Relaxed structures: R-3m PdCoO2(0001) on Fd-3m LaRu2(111)

4 cells of PdCoO2(0001) on 1 of LaRu2(111), with [11-20] along [10-1]; the film is strained by −3.9% and −3.9% in the plane and +1.8% along its normal. The learned potential PET-MAD placed the film on the substrate, for up to three pairs of terminations. DFT then relaxed up to 6 Å on each side of the interface, with the rest of the substrate held and the rest of the film rigid, and the same atoms of each slab alone.

The interface (8 Co, 6 La, 16 O, 8 Pd and 12 Ru atoms), relaxed in r2SCAN+rVV10:
50
Lattice="5.4147 0 0 -2.7073 4.6892 0 0 0 38.4" pbc="T T F"
La 2.704 4.685 6.998
Ru 2.702 0.001 8.509
Ru 1.372 2.322 8.506
Ru 4.055 2.333 8.51
La 2.695 4.685 10.251
Ru -0.011 3.122 10.693
La 2.7 1.561 11.33
Ru 0 1.563 12.968
Ru -1.354 3.908 12.968
Ru 1.354 3.908 12.968
La 2.722 1.559 14.658
Ru -2.686 4.683 15.053
La 0.002 3.131 15.814
Ru 4.179 0.72 17.447
Ru 1.263 0.724 17.453
Ru 2.718 3.246 17.452
Ru 2.726 1.56 19.151
La 0.019 3.123 19.415
O 2.725 1.559 21.2
O 0.018 1.573 21.273
O -1.325 3.897 21.274
O 1.36 3.897 21.273
Co 1.371 0.777 22.281
Co 4.079 0.777 22.281
Co 0.018 3.122 22.34
Co 2.725 3.123 22.282
O 2.725 0.01 23.301
O -1.348 2.333 23.301
O 1.383 2.333 23.301
O -2.69 4.686 23.287
Pd 2.723 0 25.298
Pd -1.341 2.34 25.298
Pd 1.372 2.34 25.299
Pd -2.692 4.686 25.293
O -1.341 2.343 27.293
O 1.366 2.343 27.293
O -2.695 4.688 27.293
O 0.012 4.688 27.293
Co 0.011 1.561 28.304
Co 2.719 1.561 28.304
Co -1.343 3.906 28.304
Co 1.365 3.906 28.304
O 1.366 0.781 29.292
O 4.073 0.781 29.292
O 0.012 3.125 29.292
O 2.719 3.125 29.292
Pd 1.38 0.792 31.401
Pd 4.087 0.792 31.401
Pd 0.026 3.137 31.401
Pd 2.734 3.137 31.401

The strained slab of R-3m PdCoO2(0001) alone (8 Co, 16 O and 8 Pd atoms), relaxed in r2SCAN+rVV10:
32
Lattice="5.4147 0 0 -2.7073 4.6892 0 0 0 23.04" pbc="T T F"
O 0.019 1.554 6.469
O 2.727 1.554 6.469
O -1.334 3.898 6.469
O 1.373 3.898 6.469
Co 1.372 0.772 7.395
Co 4.08 0.772 7.395
Co 0.019 3.117 7.395
Co 2.726 3.117 7.395
O -1.335 2.336 8.438
O 1.373 2.335 8.438
O -2.688 4.68 8.438
O 0.019 4.68 8.438
Pd -1.337 2.335 10.418
Pd 1.37 2.335 10.418
Pd -2.691 4.679 10.418
Pd 0.017 4.679 10.418
O -1.339 2.333 12.423
O 1.368 2.333 12.423
O -2.693 4.678 12.423
O 0.014 4.678 12.423
Co 0.013 1.551 13.434
Co 2.721 1.551 13.434
Co -1.34 3.896 13.434
Co 1.367 3.896 13.434
O 1.368 0.771 14.421
O 4.075 0.771 14.421
O 0.014 3.115 14.421
O 2.722 3.115 14.421
Pd 1.382 0.782 16.531
Pd 4.089 0.782 16.531
Pd 0.028 3.127 16.531
Pd 2.736 3.127 16.531

The interface (8 Co, 6 La, 16 O, 8 Pd and 12 Ru atoms), relaxed in r2SCAN+rVV10:
50
Lattice="5.4147 0 0 -2.7073 4.6892 0 0 0 38.4" pbc="T T F"
La 2.712 1.558 6.87
Ru 0.021 3.115 6.898
Ru -0.003 1.444 8.645
Ru -1.438 3.952 8.651
Ru 1.453 3.965 8.652
La 2.705 1.56 10.327
Ru 2.707 4.682 11.023
La -0.001 3.12 11.416
Ru 1.354 0.781 13.14
Ru 4.061 0.781 13.14
Ru 2.707 3.126 13.14
La -0.004 3.052 14.671
Ru 2.669 1.464 15.375
La -2.589 4.585 16.08
Ru 2.915 0.199 17.418
Ru -1.276 2.252 17.6
Ru 1.065 2.579 17.573
Pd 2.387 1.736 19.561
Pd -0.513 3.629 19.615
La 5.011 0.307 20.92
Pd 0.901 2.67 21.603
Pd 3.611 2.603 21.673
O 5.087 0.247 23.536
O 2.383 0.249 23.609
O 1.025 2.586 23.646
O 3.737 2.589 23.676
Co -0.324 1.794 24.634
Co 2.378 1.794 24.644
Co -1.677 4.166 24.617
Co 1.024 4.163 24.613
O 1.024 1.021 25.639
O 3.737 1.019 25.638
O -0.325 3.371 25.633
O 2.379 3.378 25.638
Pd 1.023 1.024 27.636
Pd 3.73 1.024 27.636
Pd -0.33 3.368 27.636
Pd 2.377 3.368 27.636
O 1.02 1.026 29.6
O 3.728 1.026 29.6
O -0.333 3.371 29.6
O 2.374 3.371 29.6
Co 2.373 0.244 30.637
Co 5.08 0.244 30.637
Co 1.02 2.589 30.637
Co 3.727 2.589 30.637
O -0.334 1.808 31.555
O 2.374 1.808 31.555
O -1.687 4.153 31.555
O 1.02 4.153 31.555

The strained slab of R-3m PdCoO2(0001) alone (8 Co, 16 O and 8 Pd atoms), relaxed in r2SCAN+rVV10:
32
Lattice="5.4147 0 0 -2.7073 4.6892 0 0 0 23.04" pbc="T T F"
Pd 2.359 0.213 6.497
Pd 5.067 0.213 6.497
Pd 1.006 2.558 6.497
Pd 3.713 2.558 6.496
O 2.352 0.208 8.587
O 5.059 0.208 8.586
O 0.998 2.553 8.586
O 3.705 2.553 8.586
Co -0.356 1.771 9.589
Co 2.351 1.771 9.59
Co -1.71 4.115 9.59
Co 0.998 4.116 9.59
O 0.998 0.989 10.602
O 3.705 0.989 10.602
O -0.356 3.333 10.602
O 2.352 3.334 10.602
Pd 0.996 0.991 12.608
Pd 3.703 0.991 12.608
Pd -0.358 3.336 12.608
Pd 2.35 3.336 12.608
O 0.993 0.994 14.573
O 3.701 0.994 14.573
O -0.36 3.338 14.573
O 2.347 3.338 14.573
Co 2.346 0.212 15.609
Co 5.053 0.212 15.609
Co 0.992 2.556 15.609
Co 3.7 2.556 15.609
O -0.361 1.776 16.527
O 2.346 1.776 16.527
O -1.715 4.12 16.527
O 0.993 4.12 16.527

The interface (8 Co, 6 La, 16 O, 8 Pd and 12 Ru atoms), relaxed in r2SCAN+rVV10:
50
Lattice="5.4147 0 0 -2.7073 4.6892 0 0 0 38.4" pbc="T T F"
La 2.704 4.685 6.93
Ru 2.702 0.001 8.441
Ru 1.372 2.322 8.438
Ru 4.055 2.333 8.441
La 2.695 4.685 10.183
Ru -0.011 3.122 10.625
La 2.7 1.561 11.262
Ru 0 1.563 12.9
Ru -1.354 3.908 12.9
Ru 1.354 3.908 12.9
La 2.709 1.573 14.608
Ru -0.005 0.021 14.977
La -0.02 3.152 15.717
Ru 4.186 0.72 17.378
Ru 1.255 0.756 17.386
Ru 2.69 3.236 17.383
La -0.008 3.14 19.149
Ru 2.718 1.567 19.165
Pd 1.361 0.785 21.304
Pd 4.057 0.787 21.299
Pd 2.71 3.123 21.307
Pd 0.01 3.124 21.599
O 1.328 0.791 23.544
O 4.037 0.792 23.544
O 2.683 3.137 23.544
O -0.028 3.137 23.645
Co 2.681 0.021 24.572
Co 5.389 0.011 24.553
Co 1.336 2.351 24.573
Co 4.026 2.35 24.573
O -0.026 1.569 25.582
O 2.681 1.573 25.582
O -1.383 3.921 25.582
O 1.331 3.921 25.582
Pd -0.028 1.575 27.581
Pd 2.679 1.575 27.581
Pd -1.382 3.92 27.581
Pd 1.326 3.92 27.581
O -0.031 1.578 29.545
O 2.676 1.578 29.545
O -1.385 3.922 29.545
O 1.323 3.922 29.545
Co 1.322 0.796 30.582
Co 4.029 0.796 30.582
Co -0.032 3.14 30.582
Co 2.675 3.14 30.582
O 2.676 0.015 31.499
O 5.383 0.015 31.499
O 1.322 2.36 31.499
O 4.03 2.36 31.499
